Relaxed surfaces of YIr2 (Fd-3m)

Miller indices refer to the conventional cell with roughly a = 7.5 Å. A slab's termination, or an adsorbate's site, needn't be the most stable one. Unless it was free, the lattice is the bulk crystal's, which may come from another functional.

A (100) slab (24 Ir and 12 Y atoms), relaxed in RPBE:
36
Lattice="5.3896 0 0 0 10.7793 0 0 0 26.7332" pbc="T T F"
Ir 1.398 6.727 7.845
Ir 3.992 6.727 7.845
Y 2.695 9.321 8.549
Y 2.695 4.148 8.56
Ir 0 0.096 9.649
Ir 0 5.347 9.59
Ir 0 8.126 9.569
Ir 0 2.601 9.67
Y 2.695 6.738 10.525
Y 2.695 1.347 10.587
Ir 1.386 4.03 11.424
Ir 4.004 4.03 11.424
Ir 1.38 9.448 11.403
Ir 4.01 9.448 11.403
Y 0 1.352 12.447
Y 0 6.733 12.399
Ir 2.695 8.093 13.346
Ir 2.695 0 13.367
Ir 2.695 2.686 13.387
Ir 2.695 5.39 13.367
Y 0 4.047 14.335
Y 0 9.427 14.286
Ir 1.38 1.331 15.33
Ir 4.01 1.331 15.33
Ir 1.386 6.749 15.309
Ir 4.004 6.749 15.309
Y 2.695 9.432 16.146
Y 2.695 4.041 16.208
Ir 0 5.432 17.143
Ir 0 8.178 17.063
Ir 0 10.683 17.084
Ir 0 2.654 17.164
Y 2.695 1.458 18.184
Y 2.695 6.632 18.173
Ir 1.398 4.052 18.889
Ir 3.992 4.052 18.889

A (100) slab with O added as an adsorbate (48 Ir, 1 O and 24 Y atoms), relaxed in RPBE with the first 40 atoms held:
73
Lattice="10.7793 0 0 0 10.7793 0 0 0 26.7332" pbc="T T F"
Ir 1.398 6.727 6.595
Ir 3.992 6.727 6.595
Ir 6.787 6.727 6.595
Ir 9.382 6.727 6.595
Y 2.695 4.148 7.31
Y 8.084 4.148 7.31
Y 2.695 9.321 7.299
Y 8.084 9.321 7.299
Ir 0 5.347 8.34
Ir 5.39 5.347 8.34
Ir 0 8.126 8.319
Ir 5.39 8.126 8.319
Ir 0 0.096 8.399
Ir 5.39 0.096 8.399
Ir 0 2.601 8.42
Ir 5.39 2.601 8.42
Y 2.695 1.347 9.337
Y 8.084 1.347 9.337
Y 2.695 6.738 9.275
Y 8.084 6.738 9.275
Ir 1.386 4.03 10.174
Ir 4.004 4.03 10.174
Ir 6.775 4.03 10.174
Ir 9.394 4.03 10.174
Ir 1.38 9.448 10.153
Ir 4.01 9.448 10.153
Ir 6.77 9.448 10.153
Ir 9.399 9.448 10.153
Y 0 6.733 11.149
Y 5.39 6.733 11.149
Y 0 1.352 11.197
Y 5.39 1.352 11.197
Ir 2.695 0 12.117
Ir 8.084 0 12.117
Ir 2.695 2.686 12.137
Ir 8.084 2.686 12.137
Ir 2.695 5.39 12.117
Ir 8.084 5.39 12.117
Ir 2.695 8.093 12.096
Ir 8.084 8.093 12.096
Y 5.392 9.426 13.019
Y 10.777 9.426 13.019
Y 0.014 4.045 13.111
Y 5.376 4.045 13.111
Ir 6.772 6.719 14.029
Ir 9.397 6.719 14.029
Ir 1.378 1.326 14.102
Ir 4.011 1.326 14.102
Ir 6.764 1.364 14.05
Ir 9.405 1.364 14.05
Ir 1.385 6.747 14.082
Ir 4.004 6.747 14.082
Y 8.084 9.433 14.848
Y 2.695 9.426 14.871
Y 8.084 4.04 14.98
Y 2.695 4.035 15.1
Ir 5.511 8.177 15.786
Ir 10.658 8.177 15.786
Ir 5.509 10.681 15.808
Ir 10.66 10.681 15.808
Ir 0.029 5.467 15.944
Ir 5.361 5.467 15.944
Ir 0.03 2.613 15.972
Ir 5.36 2.613 15.972
Y 8.084 1.423 16.922
Y 8.084 6.664 16.909
Y 2.695 1.056 16.966
Y 2.695 7.017 16.962
O 2.695 9.421 17.05
Ir 6.796 4.05 17.641
Ir 9.373 4.05 17.641
Ir 1.415 4.056 17.654
Ir 3.975 4.056 17.654

A (100) slab with O added as an adsorbate (48 Ir, 1 O and 24 Y atoms), relaxed in RPBE with the first 40 atoms held:
73
Lattice="10.7793 0 0 0 10.7793 0 0 0 26.7332" pbc="T T F"
Ir 1.398 6.727 6.595
Ir 3.992 6.727 6.595
Ir 6.787 6.727 6.595
Ir 9.382 6.727 6.595
Y 2.695 4.148 7.31
Y 8.084 4.148 7.31
Y 2.695 9.321 7.299
Y 8.084 9.321 7.299
Ir 0 5.347 8.34
Ir 5.39 5.347 8.34
Ir 0 8.126 8.319
Ir 5.39 8.126 8.319
Ir 0 0.096 8.399
Ir 5.39 0.096 8.399
Ir 0 2.601 8.42
Ir 5.39 2.601 8.42
Y 2.695 1.347 9.337
Y 8.084 1.347 9.337
Y 2.695 6.738 9.275
Y 8.084 6.738 9.275
Ir 1.386 4.03 10.174
Ir 4.004 4.03 10.174
Ir 6.775 4.03 10.174
Ir 9.394 4.03 10.174
Ir 1.38 9.448 10.153
Ir 4.01 9.448 10.153
Ir 6.77 9.448 10.153
Ir 9.399 9.448 10.153
Y 0 6.733 11.149
Y 5.39 6.733 11.149
Y 0 1.352 11.197
Y 5.39 1.352 11.197
Ir 2.695 0 12.117
Ir 8.084 0 12.117
Ir 2.695 2.686 12.137
Ir 8.084 2.686 12.137
Ir 2.695 5.39 12.117
Ir 8.084 5.39 12.117
Ir 2.695 8.093 12.096
Ir 8.084 8.093 12.096
Y 0.03 9.426 13.042
Y 5.36 9.426 13.043
Y 0.003 4.041 13.089
Y 5.386 4.041 13.09
Ir 6.768 1.353 14.042
Ir 9.401 1.353 14.041
Ir 6.772 6.727 14.021
Ir 9.397 6.727 14.02
Ir 1.375 1.319 14.102
Ir 4.015 1.319 14.102
Ir 1.393 6.752 14.086
Ir 3.997 6.751 14.085
Y 8.084 9.441 14.851
Y 2.695 3.991 15.025
Y 8.085 4.039 14.961
Y 2.695 9.451 15.048
Ir 5.507 8.172 15.789
Ir 10.66 8.172 15.789
Ir 5.531 10.691 15.817
Ir 10.636 10.691 15.817
Ir 0.011 2.646 15.936
Ir 5.379 2.644 15.939
Ir 0.004 5.44 15.897
Ir 5.386 5.441 15.898
Y 8.087 1.428 16.92
Y 8.087 6.657 16.909
Y 2.694 1.251 17.035
Y 2.696 6.689 16.956
O 2.69 9.925 17.123
Ir 1.407 4.1 17.65
Ir 6.795 4.056 17.638
Ir 9.375 4.056 17.64
Ir 3.982 4.1 17.651

A (100) slab with CO added as an adsorbate (1 C, 48 Ir, 1 O and 24 Y atoms), relaxed in RPBE with the first 40 atoms held:
74
Lattice="10.7793 0 0 0 10.7793 0 0 0 26.7332" pbc="T T F"
Ir 1.398 6.727 6.595
Ir 3.992 6.727 6.595
Ir 6.787 6.727 6.595
Ir 9.382 6.727 6.595
Y 2.695 4.148 7.31
Y 8.084 4.148 7.31
Y 2.695 9.321 7.299
Y 8.084 9.321 7.299
Ir 0 5.347 8.34
Ir 5.39 5.347 8.34
Ir 0 8.126 8.319
Ir 5.39 8.126 8.319
Ir 0 0.096 8.399
Ir 5.39 0.096 8.399
Ir 0 2.601 8.42
Ir 5.39 2.601 8.42
Y 2.695 1.347 9.337
Y 8.084 1.347 9.337
Y 2.695 6.738 9.275
Y 8.084 6.738 9.275
Ir 1.386 4.03 10.174
Ir 4.004 4.03 10.174
Ir 6.775 4.03 10.174
Ir 9.394 4.03 10.174
Ir 1.38 9.448 10.153
Ir 4.01 9.448 10.153
Ir 6.77 9.448 10.153
Ir 9.399 9.448 10.153
Y 0 6.733 11.149
Y 5.39 6.733 11.149
Y 0 1.352 11.197
Y 5.39 1.352 11.197
Ir 2.695 0 12.117
Ir 8.084 0 12.117
Ir 2.695 2.686 12.137
Ir 8.084 2.686 12.137
Ir 2.695 5.39 12.117
Ir 8.084 5.39 12.117
Ir 2.695 8.093 12.096
Ir 8.084 8.093 12.096
Y 5.359 9.426 13.049
Y 10.743 9.429 13.025
Y 0.019 4.05 13.083
Y 5.38 4.034 13.075
Ir 9.41 1.353 14.045
Ir 6.773 6.661 13.993
Ir 9.414 6.729 14.011
Ir 1.381 1.318 14.102
Ir 4.022 1.344 14.071
Ir 6.762 1.376 14.056
Ir 1.394 6.783 14.092
Ir 4.037 6.751 14.053
Y 8.005 9.429 14.892
Y 2.626 9.453 14.913
Y 8.115 4.039 14.96
Y 2.718 4.064 14.993
Ir 10.668 8.19 15.797
Ir 10.688 10.693 15.83
Ir 5.424 2.627 15.947
Ir 0.014 2.673 15.912
Ir 0.024 5.444 15.903
Ir 5.44 5.429 15.901
Ir 5.423 8.058 15.912
Ir 5.272 0.008 15.962
Y 8.163 1.466 16.939
Y 8.165 6.629 16.925
C 4.358 9.343 16.902
Y 2.651 1.437 16.971
Y 2.728 6.734 16.953
O 3.148 9.183 17.426
Ir 6.814 4.041 17.637
Ir 1.417 4.065 17.644
Ir 4.006 4.061 17.64
Ir 9.411 4.056 17.669
